Relaxed structures from a DFT study of the reaction Si2H6(g) → Si2H5* + H* (dissociative adsorption) at the two atoms of one dimer (bare Si and bare Si) on clean Si(001)-2×1, calculated in a cell of four dimers

They can include metastable forms and reference structures, such as a clean host or a free molecule. Learned potentials proposed many of the starting structures, and made any amorphous part.

A slab (H22Si58), relaxed in r2SCAN+rVV10 with the first 32 atoms held:
80
Lattice="10.8716 0 0 0 10.8716 0 0 0 27.5" pbc="T T F"
H 1.917 0.801 6
H 7.353 0.801 6
H 0.801 1.917 6
H 6.237 1.917 6
H 4.635 3.519 6
H 10.07 3.519 6
H 3.519 4.635 6
H 8.955 4.635 6
H 1.917 6.237 6
H 7.353 6.237 6
H 0.801 7.353 6
H 6.237 7.353 6
H 4.635 8.955 6
H 10.07 8.955 6
H 3.519 10.07 6
H 8.955 10.07 6
Si 2.718 0 6.968
Si 8.154 0 6.968
Si 0 2.718 6.968
Si 5.436 2.718 6.968
Si 2.718 5.436 6.968
Si 8.154 5.436 6.968
Si 0 8.154 6.968
Si 5.436 8.154 6.968
Si 4.077 1.359 8.327
Si 9.513 1.359 8.327
Si 1.359 4.077 8.327
Si 6.795 4.077 8.327
Si 4.077 6.795 8.327
Si 9.513 6.795 8.327
Si 1.359 9.513 8.327
Si 6.795 9.513 8.327
Si 5.452 0.02 9.686
Si 8.116 2.682 9.684
Si 2.761 2.761 9.681
Si 5.41 5.412 9.68
Si 0.021 5.452 9.686
Si 2.686 8.118 9.685
Si 8.187 8.187 9.679
Si 10.861 10.862 9.685
Si 1.381 1.383 10.944
Si 9.503 4.061 10.946
Si 6.797 6.804 10.932
Si 4.066 9.504 10.951
Si 6.77 1.359 11.142
Si 4.087 4.086 11.149
Si 1.363 6.77 11.14
Si 9.523 9.525 11.124
Si 8.094 5.384 12.246
Si 2.717 0.004 12.274
Si 0.002 2.717 12.276
Si 5.391 8.104 12.264
Si 8.161 0.01 12.525
Si 0.01 8.162 12.516
Si 5.44 2.731 12.572
Si 2.735 5.442 12.572
Si 9.427 6.705 13.711
Si 6.718 9.432 13.747
Si 3.917 1.369 13.817
Si 9.507 1.505 13.801
Si 1.371 3.919 13.814
Si 6.861 4.179 13.829
Si 4.183 6.859 13.837
Si 1.5 9.513 13.795
Si 0.695 0.701 14.526
Si 10.15 4.643 14.518
Si 4.648 10.154 14.535
Si 7.381 7.369 14.662
Si 8.527 3.147 15.211
Si 3.143 8.533 15.202
Si 2.263 2.267 15.275
Si 5.777 5.768 15.251
H 9.673 9.486 15.781
H 7.958 7.873 16.367
H 0.463 6.299 16.594
Si 9.19 8.639 16.9
Si 10.742 7.082 17.709
H 8.61 9.495 17.967
H 0.928 7.835 18.424
H 10.034 6.175 18.644

A slab (H22Si58), relaxed in r2SCAN+rVV10 with the first 32 atoms held:
80
Lattice="10.8716 0 0 0 10.8716 0 0 0 27.5" pbc="T T F"
H 1.917 0.801 6
H 7.353 0.801 6
H 0.801 1.917 6
H 6.237 1.917 6
H 4.635 3.519 6
H 10.07 3.519 6
H 3.519 4.635 6
H 8.955 4.635 6
H 1.917 6.237 6
H 7.353 6.237 6
H 0.801 7.353 6
H 6.237 7.353 6
H 4.635 8.955 6
H 10.07 8.955 6
H 3.519 10.07 6
H 8.955 10.07 6
Si 2.718 0 6.968
Si 8.154 0 6.968
Si 0 2.718 6.968
Si 5.436 2.718 6.968
Si 2.718 5.436 6.968
Si 8.154 5.436 6.968
Si 0 8.154 6.968
Si 5.436 8.154 6.968
Si 4.077 1.359 8.327
Si 9.513 1.359 8.327
Si 1.359 4.077 8.327
Si 6.795 4.077 8.327
Si 4.077 6.795 8.327
Si 9.513 6.795 8.327
Si 1.359 9.513 8.327
Si 6.795 9.513 8.327
Si 5.447 0.01 9.686
Si 8.11 2.675 9.684
Si 2.76 2.762 9.681
Si 0.016 5.448 9.684
Si 5.425 5.425 9.684
Si 2.675 8.11 9.684
Si 8.199 8.2 9.68
Si 10.857 10.859 9.682
Si 1.375 1.379 10.938
Si 9.497 4.058 10.94
Si 6.818 6.82 10.938
Si 4.06 9.486 10.948
Si 6.776 1.337 11.14
Si 4.096 4.096 11.136
Si 1.339 6.777 11.142
Si 9.531 9.534 11.139
Si 10.87 2.716 12.27
Si 8.162 5.44 12.254
Si 5.438 8.149 12.275
Si 2.71 10.869 12.259
Si 5.434 2.717 12.541
Si 2.721 5.437 12.546
Si 10.864 8.152 12.548
Si 8.147 10.864 12.551
Si 3.923 1.352 13.783
Si 9.504 1.505 13.805
Si 1.36 3.931 13.796
Si 6.946 4.102 13.755
Si 9.344 6.809 13.804
Si 4.088 6.942 13.792
Si 6.804 9.347 13.814
Si 1.503 9.513 13.798
Si 0.694 0.7 14.541
Si 10.173 4.756 14.515
Si 4.743 10.164 14.517
Si 6.084 6.078 14.687
Si 2.278 2.274 15.243
Si 8.592 3.189 15.222
Si 3.169 8.599 15.238
Si 7.72 7.72 15.314
H 5.644 1.965 16.188
H 5.407 5.393 16.202
Si 5.688 2.5 17.57
Si 5.893 4.839 17.574
H 7.273 5.339 17.746
H 6.871 1.965 18.286
H 4.446 2.126 18.291
H 4.969 5.541 18.499

A slab (H22Si58), relaxed in r2SCAN+rVV10 with the first 32 atoms held:
80
Lattice="10.8716 0 0 0 10.8716 0 0 0 27.5" pbc="T T F"
H 1.917 0.801 6
H 7.353 0.801 6
H 0.801 1.917 6
H 6.237 1.917 6
H 4.635 3.519 6
H 10.07 3.519 6
H 3.519 4.635 6
H 8.955 4.635 6
H 1.917 6.237 6
H 7.353 6.237 6
H 0.801 7.353 6
H 6.237 7.353 6
H 4.635 8.955 6
H 10.07 8.955 6
H 3.519 10.07 6
H 8.955 10.07 6
Si 2.718 0 6.968
Si 8.154 0 6.968
Si 0 2.718 6.968
Si 5.436 2.718 6.968
Si 2.718 5.436 6.968
Si 8.154 5.436 6.968
Si 0 8.154 6.968
Si 5.436 8.154 6.968
Si 4.077 1.359 8.327
Si 9.513 1.359 8.327
Si 1.359 4.077 8.327
Si 6.795 4.077 8.327
Si 4.077 6.795 8.327
Si 9.513 6.795 8.327
Si 1.359 9.513 8.327
Si 6.795 9.513 8.327
Si 5.447 0.013 9.684
Si 8.11 2.675 9.684
Si 2.76 2.761 9.681
Si 0.014 5.448 9.683
Si 5.425 5.424 9.684
Si 2.675 8.11 9.684
Si 8.199 8.199 9.679
Si 10.859 10.859 9.684
Si 1.38 1.378 10.941
Si 9.495 4.059 10.941
Si 6.819 6.818 10.936
Si 4.058 9.493 10.945
Si 6.774 1.339 11.141
Si 4.094 4.094 11.136
Si 1.337 6.776 11.141
Si 9.532 9.53 11.138
Si 10.869 2.714 12.266
Si 8.16 5.438 12.26
Si 5.437 8.152 12.262
Si 2.715 10.87 12.271
Si 5.432 2.719 12.546
Si 2.717 5.432 12.543
Si 8.145 10.86 12.544
Si 10.863 8.148 12.55
Si 3.926 1.357 13.803
Si 9.504 1.498 13.793
Si 1.354 3.928 13.797
Si 6.946 4.098 13.764
Si 9.344 6.805 13.812
Si 4.09 6.944 13.771
Si 6.799 9.346 13.806
Si 1.505 9.504 13.802
Si 0.69 0.69 14.535
Si 10.165 4.747 14.518
Si 4.741 10.164 14.521
Si 6.084 6.087 14.677
Si 2.26 2.267 15.249
Si 8.59 3.167 15.223
Si 3.174 8.587 15.234
Si 7.718 7.726 15.312
H 5.414 5.67 16.271
H 5.369 3.254 16.469
Si 5.512 4.484 17.279
H 8.512 5.475 17.704
H 4.279 4.729 18.067
Si 7.491 4.761 18.502
H 7.972 3.423 18.921
H 7.146 5.567 19.702
